Relaxed point defects in Sr3GeO (Pnma)

Each is one defect in a periodic cell, named by the atoms that it adds and removes. Nearby atoms may have rearranged, and its site needn't be the most stable one. Unless it was free, the lattice is the bulk crystal's, which may come from another functional.

One O vacancy (Ge12O11Sr36, charge +2), loosely relaxed in r2SCAN:
59
Lattice="7.1484 0 -7.1358 0 10.108 -7.1358 7.1484 10.108 7.1358" pbc="T T T"
Sr 5.509 9.764 -12.113
Ge 7.345 7.582 -10.762
Sr 8.727 10.425 -9.129
Sr 5.132 10.425 -8.633
Sr 7.08 7.594 -7.58
Ge 10.547 12.637 -7.179
O 7.152 5.092 -7.133
Ge 3.728 7.578 -7.112
O 7.149 10.107 -7.139
Ge 10.987 17.74 -7.09
Sr 7.191 2.695 -6.694
Sr 7.249 12.632 -6.718
Sr 9.159 5.439 -5.556
Sr 9.158 9.766 -5.599
Sr 9.16 15.514 -5.598
Sr 2.006 5.351 -5.549
Sr 2.144 9.756 -5.475
Sr 5.557 5.429 -5.149
Sr 5.64 9.824 -5.094
Sr 5.594 15.484 -5.119
Sr 12.707 15.467 -5.138
Sr 3.698 2.559 -4.005
Sr 10.743 12.649 -4.026
Sr 3.627 12.652 -4.007
O 3.57 0.004 -3.566
O 3.591 5.056 -3.562
Ge 7.321 7.582 -3.583
O 3.603 10.101 -3.555
O 10.7 10.114 -3.59
Ge 6.977 12.632 -3.559
O 10.712 15.163 -3.578
Ge 7.314 17.718 -3.598
Ge 6.991 2.499 -3.54
Sr 3.549 7.567 -3.102
Sr 10.676 7.564 -3.137
Sr 10.61 17.661 -3.145
Sr 8.663 10.402 -2.052
Sr 8.706 4.733 -2.021
Sr 1.596 4.754 -2.006
Sr 8.74 14.77 -1.998
Sr 12.158 10.462 -1.668
Sr 5.143 14.782 -1.588
Sr 12.29 14.856 -1.587
Sr 5.139 4.7 -1.54
Sr 5.139 10.444 -1.539
Sr 7.043 7.582 -0.419
Sr 7.104 17.522 -0.443
Ge 3.308 2.476 -0.053
O 7.15 5.053 -0.002
Ge 3.752 7.578 0.041
O 7.154 10.11 -0.006
Ge 10.573 12.637 -0.034
O 7.15 15.124 -0.012
Sr 7.23 12.623 0.44
Sr 9.17 9.794 1.491
Sr 5.577 9.785 1.986
O 3.576 5.054 3.565
Ge 6.958 12.635 3.624
Sr 8.776 10.452 4.979

One O vacancy (Ge12O11Sr36, charge +1, atomic moments summing to 0.2 μB), relaxed in r2SCAN:
59
Lattice="7.1484 0 -7.1358 0 10.108 -7.1358 7.1484 10.108 7.1358" pbc="T T T"
Sr 5.529 9.761 -12.147
Ge 7.339 7.578 -10.758
Sr 8.717 10.416 -9.138
Sr 5.13 10.419 -8.642
Sr 7.079 7.592 -7.583
Ge 10.545 12.636 -7.184
O 7.149 5.08 -7.13
Ge 3.745 7.578 -7.103
O 7.148 10.11 -7.135
Ge 10.954 17.711 -7.091
Sr 7.214 2.656 -6.683
Sr 7.244 12.637 -6.713
Sr 2.01 5.363 -5.562
Sr 9.163 5.415 -5.57
Sr 9.162 9.779 -5.593
Sr 9.156 15.504 -5.594
Sr 2.109 9.755 -5.501
Sr 5.572 5.423 -5.129
Sr 5.628 9.81 -5.093
Sr 5.593 15.47 -5.12
Sr 12.721 15.469 -5.128
Sr 3.689 2.554 -4.016
Sr 3.628 12.648 -4.004
Sr 10.758 12.647 -4.032
O 3.575 0.001 -3.57
O 3.586 5.056 -3.564
Ge 7.326 7.582 -3.59
O 3.591 10.103 -3.563
O 10.708 10.114 -3.579
Ge 6.975 12.632 -3.552
O 10.713 15.161 -3.577
Ge 7.313 17.706 -3.602
Ge 6.988 2.51 -3.538
Sr 3.541 7.57 -3.106
Sr 10.674 7.568 -3.139
Sr 10.61 17.664 -3.127
Sr 1.58 4.746 -2.012
Sr 8.706 4.746 -2.018
Sr 8.672 10.406 -2.047
Sr 8.727 14.792 -2.011
Sr 12.189 10.462 -1.64
Sr 5.137 14.803 -1.574
Sr 12.289 14.85 -1.579
Sr 5.144 4.712 -1.548
Sr 5.137 10.435 -1.549
Sr 7.086 17.56 -0.458
Sr 7.055 7.58 -0.428
Ge 3.347 2.504 -0.049
O 7.149 5.054 -0.002
Ge 3.756 7.58 0.044
O 7.151 10.106 -0.006
Ge 10.556 12.638 -0.039
O 7.149 15.136 -0.011
Sr 7.226 12.625 0.442
Sr 9.17 9.797 1.5
Sr 5.583 9.795 1.998
O 3.574 5.054 3.565
Ge 6.962 12.637 3.617
Sr 8.771 10.455 5.007

One Ge vacancy (Ge11O12Sr36, charge +2), relaxed in r2SCAN:
59
Lattice="7.1484 0 -7.1358 0 10.108 -7.1358 7.1484 10.108 7.1358" pbc="T T T"
Sr 5.574 9.803 -12.276
Ge 7.312 7.595 -10.743
O 10.719 15.158 -10.691
Sr 8.667 10.306 -9.187
Sr 5.134 10.394 -8.718
Sr 7.069 7.572 -7.562
O 7.154 5.055 -7.147
Ge 3.735 7.583 -7.101
O 7.159 10.129 -7.14
O 7.159 15.158 -7.142
Ge 10.876 17.621 -7.104
Sr 7.062 12.638 -6.772
Sr 7.21 2.528 -6.711
Sr 2.013 5.38 -5.564
Sr 9.143 5.382 -5.596
Sr 1.997 9.807 -5.59
Sr 9.062 9.733 -5.495
Sr 9.067 15.552 -5.493
Sr 5.537 9.791 -5.153
Sr 5.577 5.367 -5.148
Sr 12.753 15.486 -5.109
Sr 3.663 2.525 -3.997
Sr 3.584 12.646 -4.049
Sr 10.788 12.632 -3.902
O 3.576 5.052 -3.58
Ge 7.304 7.591 -3.603
O 10.717 10.121 -3.585
Ge 6.999 12.632 -3.561
O 10.715 15.145 -3.582
Ge 7.278 17.654 -3.574
Ge 7.049 2.536 -3.505
O 3.574 10.133 -3.546
Sr 3.503 7.575 -3.171
Sr 10.687 7.59 -3.159
Sr 10.676 17.683 -3.135
Sr 8.669 4.863 -2.052
Sr 1.564 4.729 -2.021
Sr 8.743 10.399 -1.987
Sr 8.743 14.866 -1.98
Sr 5.136 4.779 -1.597
Sr 5.187 10.372 -1.61
Sr 12.324 10.387 -1.564
Sr 5.212 14.92 -1.618
Sr 12.303 14.857 -1.557
Sr 7.076 7.594 -0.418
Sr 7.117 17.695 -0.392
Ge 3.435 2.545 -0.061
Ge 10.604 12.611 -0.053
O 0.009 0.003 -0.002
Ge 3.724 7.654 0.024
O 7.14 10.116 0.001
O 7.146 15.138 0.004
Sr 7.361 12.63 0.438
Sr 9.169 9.764 1.57
Sr 5.539 5.365 1.972
Sr 5.607 9.773 2.028
O 10.72 10.099 3.556
Ge 6.948 12.626 3.571
Sr 8.722 10.42 5.117

One Ge vacancy (Ge11O12Sr36, charge +1, atomic moments summing to 0.2 μB), relaxed in r2SCAN:
59
Lattice="7.1484 0 -7.1358 0 10.108 -7.1358 7.1484 10.108 7.1358" pbc="T T T"
Sr 5.575 9.823 -12.281
Ge 7.31 7.604 -10.741
Sr 8.667 10.366 -9.196
Sr 5.138 10.391 -8.719
Sr 7.072 7.582 -7.557
O 7.156 5.063 -7.146
Ge 3.741 7.588 -7.109
O 7.156 10.131 -7.137
Ge 10.884 17.616 -7.098
Sr 7.073 12.64 -6.765
Sr 7.217 2.524 -6.748
Sr 2.023 5.395 -5.566
Sr 9.145 5.4 -5.594
Sr 1.99 9.788 -5.589
Sr 9.079 9.742 -5.501
Sr 9.078 15.544 -5.509
Sr 5.576 5.343 -5.149
Sr 5.546 9.802 -5.124
Sr 12.767 15.483 -5.105
Sr 3.566 12.645 -4.076
Sr 3.637 2.526 -3.976
Sr 10.844 12.629 -3.977
Ge 6.985 2.531 -3.56
O 3.579 5.067 -3.573
O 10.717 5.058 -3.571
Ge 7.318 7.574 -3.63
O 3.568 10.122 -3.557
O 10.723 10.119 -3.576
Ge 6.974 12.63 -3.565
O 10.722 15.139 -3.58
Ge 7.305 17.663 -3.587
O 10.724 20.198 -3.58
Sr 3.525 7.595 -3.154
Sr 10.688 7.578 -3.141
Sr 10.682 17.674 -3.144
Sr 8.667 4.804 -2.063
Sr 1.573 4.755 -2.011
Sr 8.725 10.429 -1.999
Sr 8.726 14.836 -1.992
Sr 5.138 4.777 -1.593
Sr 12.322 10.407 -1.569
Sr 5.142 14.796 -1.557
Sr 12.305 14.851 -1.558
Sr 5.113 10.505 -1.535
Sr 7.064 7.605 -0.456
Sr 7.084 17.67 -0.422
Ge 3.44 2.541 -0.078
O 7.154 5.054 -0.01
Ge 3.729 7.653 0.028
O 7.159 10.111 -0.001
Ge 10.601 12.616 -0.038
O 7.158 15.136 0.008
O 7.155 20.2 -0.009
Sr 7.358 12.626 0.501
Sr 9.178 9.753 1.564
Sr 5.55 5.371 1.997
Sr 5.617 9.769 2.02
Ge 6.997 12.631 3.642
Sr 8.732 10.399 5.126

One Ge vacancy (Ge11O12Sr36, charge +3, atomic moments summing to 0.2 μB), relaxed in r2SCAN:
59
Lattice="7.1484 0 -7.1358 0 10.108 -7.1358 7.1484 10.108 7.1358" pbc="T T T"
Sr 5.577 9.784 -12.276
Ge 7.31 7.592 -10.74
Sr 8.663 10.272 -9.194
Sr 5.131 10.375 -8.728
Sr 7.071 7.57 -7.568
O 7.155 5.057 -7.146
Ge 3.72 7.575 -7.101
O 0.012 10.115 -7.135
O 7.156 10.131 -7.142
O 7.159 15.155 -7.135
Ge 10.857 17.576 -7.1
Sr 6.99 12.637 -6.791
Sr 7.196 2.531 -6.698
Sr 9.134 5.385 -5.6
Sr 1.996 9.817 -5.591
Sr 2.002 5.365 -5.547
Sr 9.024 9.722 -5.468
Sr 9.025 15.545 -5.443
Sr 5.565 5.38 -5.164
Sr 5.515 9.781 -5.18
Sr 12.746 15.502 -5.118
Sr 3.577 12.648 -4.056
Sr 3.691 2.527 -3.99
Sr 10.796 12.63 -3.832
O 3.577 5.051 -3.581
O 10.715 5.056 -3.562
Ge 7.279 7.607 -3.577
O 10.717 10.121 -3.585
Ge 7.003 12.635 -3.562
O 10.715 15.139 -3.577
Ge 7.256 17.637 -3.557
Ge 7.085 2.546 -3.478
O 3.573 10.133 -3.55
Sr 3.483 7.566 -3.184
Sr 10.687 7.6 -3.168
Sr 10.667 17.683 -3.135
Sr 1.567 4.72 -2.018
Sr 8.675 4.912 -2.048
Sr 8.759 10.394 -1.975
Sr 8.769 14.87 -1.953
Sr 5.24 10.298 -1.666
Sr 5.267 14.987 -1.676
Sr 5.149 4.805 -1.621
Sr 12.339 10.363 -1.561
Sr 12.316 14.873 -1.559
Sr 7.1 7.593 -0.386
Sr 7.155 17.701 -0.375
Ge 3.444 2.558 -0.078
Ge 10.621 12.6 -0.054
Ge 3.713 7.695 0.027
O 7.148 10.116 0.002
O 7.148 15.136 0.003
Sr 7.377 12.629 0.415
Sr 9.173 9.773 1.576
Sr 5.51 5.373 1.941
Sr 5.609 9.767 2.027
Ge 6.935 12.619 3.546
O 10.724 10.1 3.554
Sr 8.726 10.429 5.117

One Sr vacancy (Ge12O12Sr35, charge -2), loosely relaxed in r2SCAN:
59
Lattice="7.1484 0 -7.1358 0 10.108 -7.1358 7.1484 10.108 7.1358" pbc="T T T"
O 7.148 10.108 -14.249
Ge 7.12 7.473 -10.785
O 3.631 10.118 -10.724
O 10.7 15.11 -10.691
Sr 5.553 10.441 -8.93
Sr 7.213 7.686 -7.602
O 7.136 5.101 -7.151
O 7.167 15.123 -7.157
Ge 10.812 17.693 -7.181
Ge 3.622 7.609 -7.121
O 7.115 10.103 -7.064
Sr 7.56 12.539 -7.081
Ge 10.792 12.744 -7.041
Sr 7.118 2.54 -6.735
Sr 9.132 9.828 -5.654
Sr 9.109 5.278 -5.547
Sr 1.938 5.385 -5.509
Sr 9.073 15.475 -5.507
Sr 1.83 9.795 -5.28
Sr 12.583 19.845 -5.299
Sr 5.521 5.506 -5.172
Sr 5.482 10.023 -5.228
Sr 5.505 15.009 -5.203
Sr 12.623 15.326 -5.241
Sr 3.661 2.549 -3.989
Sr 10.656 12.621 -3.86
Ge 7.012 2.706 -3.563
O 3.538 5.099 -3.559
Ge 7.272 7.64 -3.566
O 3.641 10.091 -3.602
O 10.75 10.088 -3.599
Sr 3.178 12.511 -3.613
Ge 7.134 12.611 -3.582
Ge 7.222 17.653 -3.638
O 10.71 15.171 -3.549
Sr 10.857 7.559 -3.359
Sr 10.703 17.698 -3.173
Sr 3.388 7.688 -3.052
Sr 1.594 4.72 -1.963
Sr 8.734 5.103 -1.987
Sr 8.747 10.207 -1.994
Sr 8.761 14.914 -1.959
Sr 1.825 0.308 -1.787
Sr 12.385 10.401 -1.655
Sr 5.197 14.865 -1.652
Sr 5.159 4.738 -1.61
Sr 5.055 10.401 -1.586
Sr 12.344 14.92 -1.604
Sr 7.137 17.692 -0.409
Sr 6.942 7.567 -0.232
Ge 3.461 2.526 0.05
O 7.132 10.099 0.008
Ge 10.627 12.62 -0.05
O 7.161 15.166 -0.029
Ge 3.731 7.487 0.124
Sr 7.233 12.627 0.288
Sr 9.059 9.81 1.671
Sr 5.549 9.952 1.969
Ge 7.085 12.577 3.568

One interstitial O atom (Ge12O13Sr36, charge -2), relaxed in r2SCAN:
61
Lattice="7.1484 0 -7.1358 0 10.108 -7.1358 7.1484 10.108 7.1358" pbc="T T T"
Sr 5.714 9.923 -12.144
Ge 7.26 7.542 -10.776
Sr 8.686 10.509 -9.209
Sr 8.772 14.691 -9.136
Sr 4.984 10.406 -8.358
Sr 7.127 7.61 -7.597
O 7.071 5.117 -7.185
Ge 3.683 7.485 -7.177
O 7.298 10.041 -7.15
Ge 10.642 12.651 -7.122
O 7.137 15.134 -7.117
Ge 10.862 17.669 -7.091
Sr 7.164 2.559 -6.826
Sr 6.782 12.503 -6.633
O 4.722 11.098 -6.06
Sr 2.414 10.065 -5.762
Sr 9.166 5.256 -5.657
Sr 9.261 9.907 -5.671
Sr 2.009 5.282 -5.601
Sr 9.109 15.283 -5.577
Sr 5.561 5.354 -5.167
Sr 12.667 15.433 -5.212
Sr 5.825 9.55 -4.887
Sr 3.927 12.536 -4.274
Sr 10.807 12.623 -3.901
Sr 3.663 2.558 -3.827
O 3.566 0.023 -3.56
Ge 6.954 2.557 -3.582
O 3.543 5.124 -3.639
O 10.741 10.092 -3.551
O 3.638 15.127 -3.627
O 10.712 15.161 -3.588
Ge 7.421 7.354 -3.484
O 3.606 10.059 -3.465
Ge 7.127 12.678 -3.471
Ge 7.308 17.704 -3.55
Sr 10.683 17.731 -3.257
Sr 10.588 7.539 -3.197
Sr 3.36 7.613 -3.18
Sr 1.441 4.843 -2.144
Sr 8.74 10.411 -2.013
Sr 8.759 14.953 -1.982
Sr 5.139 4.908 -1.61
Sr 5.19 14.879 -1.645
Sr 12.264 14.913 -1.583
Sr 12.275 10.302 -1.506
Sr 5.104 10.367 -1.487
Ge 3.081 2.88 -0.433
Sr 7.226 7.566 -0.381
Sr 7.185 17.746 -0.265
O 0.026 0.033 -0.015
Ge 3.785 7.618 0.05
O 7.191 10.108 0.003
Ge 10.589 12.626 -0.017
O 7.153 15.168 -0.015
Sr 7.199 12.636 0.354
Sr 9.231 9.888 1.537
Sr 5.577 5.491 1.962
Sr 5.622 9.822 2.037
Ge 6.926 12.639 3.524
Sr 8.645 10.451 5.041

One interstitial O atom (Ge12O13Sr36, charge -1, atomic moments summing to 0.5 μB), relaxed in r2SCAN:
61
Lattice="7.1484 0 -7.1358 0 10.108 -7.1358 7.1484 10.108 7.1358" pbc="T T T"
Sr 5.71 9.87 -12.151
Ge 7.287 7.529 -10.753
O 3.582 10.119 -10.685
Sr 8.7 10.508 -9.189
Sr 8.787 14.695 -9.104
Sr 5.013 10.354 -8.453
Sr 7.186 7.598 -7.575
O 7.123 5.082 -7.172
Ge 3.695 7.508 -7.16
O 7.235 10.055 -7.146
Ge 10.651 12.638 -7.14
O 7.136 15.132 -7.125
Ge 10.863 17.665 -7.083
Sr 7.123 2.542 -6.807
Sr 6.782 12.548 -6.688
O 4.552 11.235 -6.19
Sr 2.313 10.052 -5.743
Sr 1.995 5.273 -5.572
Sr 9.129 5.277 -5.571
Sr 9.224 9.932 -5.649
Sr 9.098 15.269 -5.553
Sr 5.543 5.381 -5.194
Sr 12.67 15.448 -5.209
Sr 5.736 9.635 -4.997
Sr 3.881 12.559 -4.175
Sr 3.715 2.539 -3.87
Sr 10.845 12.618 -3.909
Ge 6.981 2.555 -3.594
O 3.562 5.093 -3.608
O 10.734 10.094 -3.554
O 3.614 15.135 -3.607
O 10.721 15.149 -3.582
Ge 7.305 17.702 -3.557
Ge 7.356 7.428 -3.504
O 3.599 10.077 -3.499
Ge 7.101 12.673 -3.515
Sr 10.646 17.7 -3.254
Sr 3.38 7.616 -3.201
Sr 10.575 7.556 -3.182
Sr 1.516 4.802 -2.082
Sr 8.725 10.428 -2.024
Sr 8.773 14.91 -1.965
Sr 5.207 4.958 -1.652
Sr 5.203 14.896 -1.64
Sr 12.302 14.932 -1.605
Sr 5.122 10.332 -1.513
Sr 12.273 10.294 -1.513
Sr 7.258 7.576 -0.361
Ge 3.249 2.818 -0.282
Sr 7.201 17.719 -0.297
O 0.041 0.024 -0.009
Ge 3.74 7.603 0.04
O 7.189 10.105 0.004
Ge 10.612 12.634 -0.023
O 7.16 15.158 -0.008
Sr 7.172 12.626 0.369
Sr 9.234 9.896 1.528
Sr 5.551 5.494 1.951
Sr 5.61 9.802 2.029
Ge 6.982 12.644 3.556
Sr 8.639 10.414 5.026

One interstitial Ge atom (Ge13O12Sr36, charge +2), loosely relaxed in r2SCAN:
61
Lattice="7.1484 0 -7.1358 0 10.108 -7.1358 7.1484 10.108 7.1358" pbc="T T T"
Ge 7.268 7.591 -10.678
Sr 8.841 14.785 -9.136
Sr 8.773 10.437 -9.039
Sr 5.261 10.455 -8.875
Sr 6.824 7.616 -7.486
Ge 9.801 8.112 -7.271
Ge 10.683 12.52 -7.155
O 7.362 15.054 -7.152
O 7.168 5.058 -7.124
Ge 3.584 7.593 -7.116
O 6.999 10.171 -7.127
Ge 10.896 17.67 -7.105
Sr 7.215 2.519 -6.786
Sr 7.206 12.613 -6.778
Sr 2.011 5.283 -5.564
Sr 9.275 15.303 -5.562
Sr 9.155 5.334 -5.545
Sr 1.814 9.8 -5.412
Sr 5.324 9.877 -5.322
Sr 12.582 19.923 -5.279
Sr 5.574 5.252 -5.178
Sr 8.782 10.067 -5.209
Sr 5.763 15.22 -5.056
Sr 12.793 15.469 -5.125
Sr 3.566 2.519 -3.967
Sr 3.628 12.602 -3.929
Sr 10.935 12.599 -3.945
Ge 7.09 2.506 -3.6
O 3.619 5.034 -3.563
Ge 7.225 7.59 -3.581
O 3.553 10.079 -3.556
O 10.744 10.069 -3.582
O 3.652 15.138 -3.586
O 10.79 15.114 -3.559
Ge 7.25 17.656 -3.609
O 10.719 20.197 -3.569
Ge 7.085 12.541 -3.519
Sr 3.581 7.544 -3.288
Sr 10.755 7.546 -3.201
Sr 10.656 17.647 -3.189
Sr 1.621 4.813 -1.96
Sr 8.795 14.79 -1.967
Sr 1.743 0.296 -1.837
Sr 8.956 10.438 -1.773
Sr 5.359 4.609 -1.706
Sr 5.359 10.275 -1.737
Sr 12.493 10.356 -1.718
Sr 5.214 14.831 -1.558
Sr 12.363 14.827 -1.607
Sr 7.183 17.651 -0.409
Sr 7.552 7.49 -0.345
Ge 3.522 2.554 -0.022
Ge 4.595 7.054 0.013
O 7.2 10.053 0.014
Ge 10.679 12.604 -0.025
O 7.182 15.118 0.006
O 7.164 20.193 -0.004
Sr 7.153 12.589 0.398
Sr 5.444 9.751 1.822
Sr 9.006 9.836 1.766
Ge 7.122 12.611 3.595

One interstitial Ge atom (Ge13O12Sr36, charge -2), loosely relaxed in r2SCAN:
61
Lattice="7.1484 0 -7.1358 0 10.108 -7.1358 7.1484 10.108 7.1358" pbc="T T T"
Sr 5.64 9.994 -12.263
Ge 7.174 7.544 -10.843
Sr 8.607 10.278 -9.31
Sr 5.108 10.317 -8.646
Sr 7.243 7.56 -7.525
O 7.176 10.156 -7.274
O 7.169 5.004 -7.247
Ge 3.692 7.549 -7.231
Sr 7.368 12.653 -7.077
Ge 10.748 12.673 -7.061
O 7.187 15.138 -7.056
Sr 7.189 2.549 -6.845
Sr 9.299 9.996 -5.753
Sr 9.316 5.182 -5.729
Sr 2.126 9.885 -5.706
Sr 9.275 15.378 -5.702
Sr 2.056 5.223 -5.649
Sr 5.714 5.474 -5.055
Sr 5.763 9.778 -5.05
Sr 12.767 15.029 -5.139
Sr 5.731 14.967 -5.037
Ge 8.038 7.59 -4.486
Sr 3.687 2.557 -3.867
Sr 3.477 12.624 -3.76
Sr 11.088 7.602 -3.685
O 3.618 0.003 -3.613
O 3.502 5.019 -3.614
O 3.473 10.131 -3.607
O 10.822 10.16 -3.61
Sr 10.419 12.616 -3.598
O 3.705 15.127 -3.627
O 10.724 15.163 -3.594
Ge 7.277 17.724 -3.604
Ge 7.067 2.61 -3.542
Ge 7.122 12.544 -3.527
Sr 10.881 17.692 -3.436
Sr 3.334 7.562 -3.272
Ge 6.296 7.563 -2.729
Sr 8.594 5.38 -2.177
Sr 1.556 4.761 -2.071
Sr 8.633 9.678 -2.145
Sr 8.705 15.282 -2.076
Sr 5.09 10.254 -1.562
Sr 12.27 10.316 -1.586
Sr 12.293 14.951 -1.553
Sr 5.114 4.896 -1.526
Sr 5.06 14.971 -1.536
Ge 3.605 7.588 -0.057
Ge 10.809 7.612 -0.109
Sr 7.434 12.602 -0.143
O 7.169 15.155 -0.063
Sr 6.997 17.686 -0.148
O 0.016 0.002 -0.018
Ge 3.468 2.482 -0.017
O 7.171 10.138 0.042
Ge 10.711 12.635 -0.012
Sr 6.81 7.597 0.241
Sr 9.194 9.945 1.494
Sr 5.624 10.411 1.989
Ge 7.157 12.631 3.542
Sr 8.719 10.236 5.066

One interstitial Ge atom (Ge13O12Sr36, charge +1, atomic moments summing to 0.4 μB), loosely relaxed in r2SCAN:
61
Lattice="7.1484 0 -7.1358 0 10.108 -7.1358 7.1484 10.108 7.1358" pbc="T T T"
Sr 5.614 9.869 -12.235
Ge 7.297 7.552 -10.75
O 3.593 10.104 -10.69
Sr 8.656 10.335 -9.199
Sr 5.098 10.453 -8.665
Sr 6.744 7.583 -7.491
Ge 10.654 12.527 -7.164
O 7.11 5.025 -7.14
Ge 3.558 7.562 -7.129
O 0.022 10.106 -7.126
O 7.032 10.153 -7.127
O 7.324 15.088 -7.137
Ge 10.932 17.656 -7.084
Sr 7.269 2.527 -6.784
Sr 7.288 12.612 -6.828
Sr 2.028 5.192 -5.607
Sr 9.222 5.382 -5.619
Sr 2.02 9.893 -5.604
Sr 9.29 15.309 -5.599
Sr 9.087 9.862 -5.534
Sr 5.64 5.19 -5.113
Sr 5.612 9.964 -5.089
Sr 12.794 15.383 -5.103
Sr 5.78 15.221 -5.013
Sr 3.622 2.538 -3.875
Sr 3.648 12.611 -3.882
Sr 10.827 12.571 -3.942
Ge 7.008 2.527 -3.551
O 3.611 5.043 -3.574
Ge 7.27 7.56 -3.566
O 3.588 10.098 -3.609
O 10.78 10.058 -3.574
O 10.774 15.108 -3.567
Ge 7.328 17.646 -3.553
Sr 3.591 7.555 -3.53
Ge 7.088 12.563 -3.547
O 3.644 15.129 -3.542
Sr 10.804 7.542 -3.191
Sr 10.689 17.663 -3.228
Sr 8.765 4.74 -2.055
Sr 1.569 4.864 -2.008
Sr 8.767 10.352 -2.002
Sr 8.762 14.861 -2.001
Sr 12.296 14.788 -1.564
Sr 5.239 4.834 -1.545
Sr 5.116 10.13 -1.499
Sr 12.315 10.341 -1.512
Sr 5.163 14.861 -1.507
Ge 2.56 7.85 -0.58
Sr 7.503 7.53 -0.281
Sr 7.16 17.659 -0.31
Ge 3.448 2.6 -0.009
O 7.233 10.065 0.013
Ge 10.604 12.594 0
O 7.174 15.109 0.003
Sr 7.177 12.574 0.306
Ge 4.546 7.29 0.403
Sr 9.235 9.908 1.566
Sr 5.701 9.866 2.064
Ge 7.066 12.617 3.575
Sr 8.725 10.322 5.123

One interstitial Ge atom (Ge13O12Sr36, charge -1, atomic moments summing to 0.4 μB), loosely relaxed in r2SCAN:
61
Lattice="7.1484 0 -7.1358 0 10.108 -7.1358 7.1484 10.108 7.1358" pbc="T T T"
Sr 5.643 10.029 -12.263
Ge 7.205 7.547 -10.844
O 3.618 10.106 -10.748
Sr 8.628 10.254 -9.301
Sr 5.115 10.331 -8.653
Sr 7.202 7.565 -7.521
O 7.185 10.156 -7.259
O 7.175 5 -7.238
Ge 3.729 7.554 -7.218
Sr 7.376 12.653 -7.056
Ge 10.727 12.686 -7.071
O 7.178 15.139 -7.066
Sr 7.229 2.528 -6.884
Sr 9.331 5.169 -5.766
Sr 9.321 10.009 -5.773
Sr 2.072 5.256 -5.655
Sr 2.123 9.858 -5.705
Sr 9.268 15.398 -5.695
Sr 5.703 5.371 -5.074
Sr 5.731 9.891 -5.081
Sr 12.772 15.033 -5.139
Sr 5.706 14.978 -5.044
Ge 7.969 7.597 -4.493
Sr 3.63 2.552 -3.878
Sr 3.456 12.618 -3.777
Sr 11.057 7.595 -3.666
O 3.527 5.029 -3.609
O 3.514 10.115 -3.608
O 10.793 10.148 -3.611
Sr 10.425 12.623 -3.617
O 3.656 15.13 -3.625
O 10.728 15.165 -3.595
Ge 7.074 2.608 -3.544
Ge 7.116 12.554 -3.512
Sr 10.905 17.69 -3.42
Sr 3.395 7.564 -3.267
Ge 6.37 7.559 -2.73
Sr 1.542 4.807 -2.093
Sr 8.616 5.292 -2.14
Sr 8.636 9.765 -2.123
Sr 8.698 15.28 -2.08
Sr 12.26 10.32 -1.577
Sr 5.1 4.867 -1.513
Sr 5.095 10.288 -1.537
Sr 12.287 14.928 -1.545
Sr 5.076 14.966 -1.546
Sr 6.951 17.688 -0.164
Ge 3.609 7.591 -0.056
Ge 10.781 7.607 -0.142
Sr 7.453 12.622 -0.079
O 7.173 15.165 -0.057
Ge 3.486 2.476 -0.005
O 7.173 10.144 0.043
Ge 10.706 12.63 -0.013
O 7.164 20.209 -0.023
Sr 6.81 7.595 0.226
Sr 9.211 9.918 1.486
Sr 5.633 10.385 2.011
Ge 7.24 7.613 3.52
Ge 7.154 12.631 3.558
Sr 8.717 10.198 5.064

One interstitial Sr atom (Ge12O12Sr37, charge +2), relaxed in r2SCAN:
61
Lattice="7.1484 0 -7.1358 0 10.108 -7.1358 7.1484 10.108 7.1358" pbc="T T T"
Ge 7.238 12.541 -10.813
Ge 7.101 7.643 -10.631
Sr 5.516 10.478 -9.309
Sr 8.763 14.82 -9.107
Sr 8.959 10.178 -9.023
Ge 3.405 7.494 -7.296
Sr 6.764 7.578 -7.302
O 7.107 5.076 -7.152
Ge 10.519 12.588 -7.169
O 7.128 15.142 -7.138
Sr 7.42 2.539 -7.011
O 6.854 10.095 -6.868
Sr 7.201 12.64 -6.741
Sr 4.337 10.164 -6.361
Sr 1.953 5.388 -5.561
Sr 9.119 5.39 -5.568
Sr 9.278 9.738 -5.588
Sr 9.098 15.498 -5.555
Sr 5.555 4.89 -5.174
Sr 1.387 9.735 -5.236
Sr 12.713 15.33 -5.147
Sr 6.337 9.951 -4.349
Sr 3.537 12.657 -3.992
Sr 10.583 12.659 -3.974
O 3.754 10.1 -3.81
Sr 3.198 2.567 -3.749
O 3.563 5.083 -3.618
Ge 7.322 7.277 -3.573
O 10.723 10.09 -3.602
O 3.598 15.139 -3.591
O 10.718 15.161 -3.618
Ge 7.199 17.705 -3.586
Sr 3.813 7.567 -3.434
Ge 7.128 12.721 -3.422
Sr 10.902 17.697 -3.335
Sr 10.686 7.544 -3.127
Sr 1.57 5.168 -1.978
Sr 8.772 15.121 -1.96
Sr 8.982 10.389 -1.75
Sr 12.48 10.505 -1.825
Sr 5.185 4.808 -1.636
Sr 5.187 14.791 -1.609
Sr 12.293 14.812 -1.629
Sr 5.175 10.498 -1.406
Sr 7.08 7.57 -0.436
Sr 6.882 17.676 -0.354
Ge 3.408 2.689 -0.241
Ge 3.698 7.632 -0.126
O 14.22 10.103 -0.055
Ge 10.743 7.616 0.026
O 7.141 10.127 0.019
Ge 10.645 12.637 0.034
O 7.107 15.166 0.017
Sr 7.336 12.667 0.362
Sr 12.29 10.175 1.559
Sr 8.943 9.715 1.729
Sr 5.555 5.34 1.97
Sr 5.548 9.858 1.974
O 10.696 10.139 3.507
Ge 7.053 12.673 3.609
Sr 8.84 10.09 5.243
